Relaxed structures from a DFT study of a Ti vacancy in a stack of monoclinic HfO2(010) between TiN(001) electrodes with 3.7 more O per nm²

They can include metastable forms and reference structures, such as a clean host or a free molecule. Learned potentials proposed many of the starting structures, and made any amorphous part.

A periodic cell (Hf56N60O120Ti59), relaxed in r2SCAN:
295
Lattice="10.59 0 0 3.6134 10.0883 0 -0.6001 1.0899 30.2853" pbc="T T T"
Ti 6.739 0.849 0.007
N 8.747 0.36 0.055
N 4.67 1.225 0.106
N 11.13 2.071 0.109
N 7.018 2.9 0.105
N 2.929 3.764 0.075
N 9.392 4.55 0.122
N 11.782 6.224 0.087
N 7.648 7.103 0.094
N 3.513 7.98 0.08
N 10.006 8.756 0.147
N 5.907 9.67 0.099
N 5.294 5.454 0.158
N 6.717 0.801 2.125
N 2.605 1.654 2.113
N 9.078 2.482 2.124
N 4.979 3.333 2.125
N 11.456 4.16 2.124
N 7.337 5.004 2.071
N 3.232 5.858 2.127
N 9.692 6.656 2.127
N 5.595 7.546 2.116
N 12.058 8.35 2.114
N 7.962 9.21 2.147
N 3.841 10.057 2.112
Ti 8.763 0.364 2.168
Ti 4.678 1.222 2.189
Ti 11.135 2.075 2.164
Ti 7.033 2.979 2.221
Ti 2.931 3.76 2.178
Ti 9.328 4.583 2.219
Ti 5.349 5.427 2.229
Ti 11.743 6.239 2.19
Ti 7.638 7.05 2.223
Ti 3.53 7.969 2.182
Ti 9.993 8.755 2.199
Ti 5.91 9.649 2.179
Ti 5.614 7.497 4.245
N 8.77 0.385 4.27
Ti 6.718 0.749 4.264
N 4.67 1.254 4.268
Ti 2.603 1.657 4.265
N 11.131 2.066 4.268
Ti 9.062 2.517 4.262
N 7.033 2.827 4.276
Ti 5.03 3.372 4.252
N 2.947 3.752 4.259
Ti 11.5 4.145 4.286
N 9.448 4.548 4.274
N 5.231 5.46 4.274
Ti 3.179 5.868 4.266
N 11.725 6.266 4.269
Ti 9.637 6.617 4.269
N 7.641 7.178 4.264
N 3.538 7.954 4.264
Ti 12.058 8.37 4.252
N 10.003 8.752 4.276
Ti 7.965 9.261 4.295
N 5.901 9.631 4.261
Ti 3.842 10.063 4.282
Ti 4.67 1.257 6.347
Ti 7.035 2.948 6.328
Ti 2.944 3.771 6.342
Ti 9.342 4.574 6.322
Ti 5.331 5.414 6.302
Ti 11.733 6.277 6.347
Ti 7.628 7.025 6.306
Ti 3.531 7.961 6.348
Ti 5.912 9.62 6.344
Ti 8.764 0.374 6.371
N 6.715 0.799 6.421
N 2.605 1.649 6.418
Ti 0.546 2.083 6.371
N 9.086 2.479 6.426
N 4.98 3.335 6.388
N 11.451 4.178 6.418
N 3.229 5.864 6.412
N 9.684 6.664 6.408
N 5.595 7.527 6.382
N 12.058 8.367 6.42
Ti 10.005 8.762 6.359
N 7.962 9.21 6.414
N 3.847 10.056 6.416
N 7.336 4.977 6.508
N 8.769 0.371 8.429
N 4.654 1.223 8.429
N 7.026 2.864 8.438
N 2.922 3.778 8.395
N 5.281 5.434 8.441
N 11.73 6.302 8.45
N 7.63 7.076 8.368
N 3.541 7.98 8.409
N 5.912 9.636 8.427
Ti 2.576 1.605 8.538
N 0.57 2.084 8.484
N 9.41 4.552 8.462
N 9.998 8.769 8.464
Ti 7.986 9.258 8.528
Ti 6.748 0.863 8.563
Ti 9.168 2.51 8.65
Ti 4.876 3.345 8.631
Ti 11.512 4.242 8.568
Ti 7.292 4.934 8.624
Ti 3.261 5.938 8.555
Ti 9.632 6.607 8.554
Ti 5.703 7.501 8.617
Ti 3.824 9.977 8.558
Ti 11.963 8.35 8.685
O 4.799 3.275 10.44
O 5.803 7.596 10.436
O 2.378 1.508 10.543
O 1.24 4.261 10.52
O 7.304 4.495 10.512
O 3.212 6.372 10.452
O 9.247 6.645 10.453
O 8.177 9.334 10.505
O 3.611 9.853 10.544
O 6.994 0.93 10.56
O 9.414 2.261 10.571
O 11.721 8.562 10.596
Hf 0.753 2.479 11.399
Hf 6.382 2.726 11.44
Hf 9.785 8.358 11.429
Hf 4.201 8.031 11.452
Hf 12.417 10.468 11.617
Hf 7.1 10.466 11.875
Hf 2.555 5.248 11.99
Hf 8.08 5.626 11.979
O 5.057 1.495 12.54
O 10.271 1.43 12.775
O 4.132 6.527 12.784
O 9.562 6.809 12.831
O 5.635 9.158 12.768
O 10.975 9.268 12.926
O 7.663 1.706 13
O 1.132 3.921 12.981
O 6.516 4.096 12.978
O 9.088 4.283 13.036
O 2.965 9.041 12.956
O 8.332 9.146 13.05
O 2.317 1.568 13.145
O 3.751 4.082 13.094
O 12.162 6.501 13.186
O 6.852 6.601 13.188
Hf 5.231 5.387 14.008
Hf 10.554 5.435 14.025
Hf 4.402 10.405 14.021
Hf 9.716 10.513 14.017
Hf 12.323 8.208 14.439
Hf 2.561 3.14 14.502
Hf 7.906 3.219 14.451
Hf 7.053 8.19 14.458
O 6.218 2.114 15.147
O 0.912 2.016 15.234
O 5.375 7.113 15.183
O 10.701 7.117 15.23
O 9.336 4.533 15.542
O 3.167 9.55 15.5
O 5.844 9.575 15.516
O 8.495 9.596 15.525
O 11.125 9.61 15.534
O 1.374 4.537 15.56
O 4.038 4.527 15.563
O 6.69 4.556 15.576
O 3.58 2.039 15.861
O 8.836 2.062 15.856
O 2.714 7.1 15.856
O 8.015 7.119 15.869
Hf 10.536 3.133 16.609
Hf 5.255 3.152 16.614
Hf 4.399 8.169 16.596
Hf 9.705 8.203 16.605
Hf 2.646 5.414 17.044
Hf 7.108 10.449 17.036
Hf 12.389 10.463 17.043
Hf 7.947 5.419 17.056
O 5.196 1.433 17.742
O 10.466 1.433 17.757
O 4.345 6.479 17.752
O 9.64 6.489 17.755
O 1.212 4.025 18.085
O 6.51 4.03 18.097
O 3.015 9.064 18.145
O 5.668 9.071 18.063
O 10.966 9.081 18.076
O 3.861 4.018 18.161
O 9.151 4.026 18.164
O 8.315 9.068 18.154
O 2.547 1.434 18.488
O 7.838 1.445 18.496
O 6.996 6.484 18.497
O 12.295 6.479 18.498
Hf 5.288 5.41 19.201
Hf 10.583 5.413 19.197
Hf 4.449 10.451 19.187
Hf 9.746 10.463 19.2
Hf 2.586 3.147 19.628
Hf 7.883 3.157 19.642
Hf 7.044 8.199 19.626
Hf 12.339 8.194 19.631
O 0.88 2.075 20.331
O 6.171 2.086 20.34
O 5.335 7.126 20.331
O 10.628 7.129 20.329
O 1.366 4.527 20.75
O 4.017 4.542 20.672
O 9.316 4.544 20.682
O 3.181 9.582 20.664
O 5.822 9.579 20.732
O 8.471 9.592 20.666
O 11.12 9.584 20.741
O 6.663 4.539 20.763
O 3.522 2.088 21.085
O 8.844 2.086 21.07
O 2.692 7.12 21.073
O 7.988 7.13 21.073
Hf 10.532 3.145 21.785
Hf 5.223 3.161 21.792
Hf 4.385 8.19 21.773
Hf 9.687 8.196 21.782
Hf 2.627 5.405 22.222
Hf 7.931 5.442 22.23
Hf 7.076 10.458 22.214
Hf 12.387 10.475 22.219
O -0.118 1.458 22.975
O 5.138 1.483 22.967
O 4.316 6.49 22.958
O 9.618 6.51 22.97
O 1.205 3.999 23.292
O 3.835 4.012 23.301
O 6.487 4.035 23.309
O 9.163 4.059 23.323
O 2.998 9.077 23.29
O 5.642 9.053 23.255
O 8.294 9.082 23.263
O 10.96 9.071 23.266
O 7.803 1.505 23.59
O 1.633 6.493 23.596
O 6.955 6.499 23.64
O 2.499 1.405 23.683
Hf 9.772 10.466 24.322
Hf 5.279 5.421 24.37
Hf 10.6 5.403 24.384
Hf 4.425 10.389 24.383
Hf 2.615 3.094 24.813
Hf 7.929 3.203 24.8
Hf 7.098 8.225 24.819
Hf 12.377 8.171 24.807
O 5.483 7.011 25.639
O 10.77 7.105 25.643
O 6.404 1.947 25.686
O 8.582 9.529 25.732
O 1.052 1.816 25.831
O 4 4.459 25.775
O 3.25 9.322 25.802
O 11.204 9.687 25.841
O 1.354 4.343 25.898
O 9.366 4.566 25.863
O 5.816 9.515 25.862
O 9.036 2.092 26.048
O 6.695 4.448 26.047
O 2.782 6.795 25.993
O 8.212 7.08 26.024
O 3.653 2.024 26.294
Hf 9.78 8.361 26.83
Hf 5.226 3.137 26.947
Hf 4.261 7.981 26.865
Hf 10.502 3.148 27.204
Hf 7.958 1.048 27.421
Hf 2.54 5.255 27.394
Hf 8.124 5.58 27.356
Hf 5.93 10.88 27.406
O 11.192 5.057 28.228
O 9.894 1.268 28.25
O 6.339 2.021 28.284
O 1.721 2.607 28.264
O 8.714 3.764 28.277
O 4.154 4.284 28.316
O 6.514 6.027 28.346
O 5.027 9.105 28.342
O 11.083 9.356 28.303
O 3.065 6.969 28.373
O 9.109 7.244 28.365
O 7.529 10.347 28.388
Ti 10.942 5.269 30.134
Ti 6.621 6.123 30.172
Ti 7.463 10.279 30.196
Ti 3.148 11.13 30.17
Ti 1.978 2.684 30.264
Ti 8.496 3.66 30.258
Ti 4.356 4.374 30.277
Ti 2.694 6.994 30.275
Ti 9.06 7.67 30.257
Ti 5.034 8.702 30.26
Ti 11.402 9.37 30.254
